Relaxed crystal structures

HgBeS2 (I-42d), relaxed in r2SCAN+rVV10:
{"group": "I-42d", "cell": {"a": 5.464, "c": 10.168}, "sites": [["Hg", "4a", 0, 0, 0], ["Be", "4b", 0, 0, 0.5], ["S", "8d", 0.3183, 0.25, 0.125]]}

Hg3BeS4 (Pmn21), relaxed in r2SCAN+rVV10:
{"group": "Pmn2_1", "cell": {"a": 7.87, "b": 6.852, "c": 6.548}, "sites": [["Hg", "4b", 0.2472, 0.326, 0.997], ["Hg", "2a", 0, 0.1506, 0.4895], ["Be", "2a", 0, 0.8259, 0.9863], ["S", "4b", 0.2213, 0.6813, 0.882], ["S", "2a", 0, 0.1146, 0.877], ["S", "2a", 0, 0.8208, 0.3083]]}
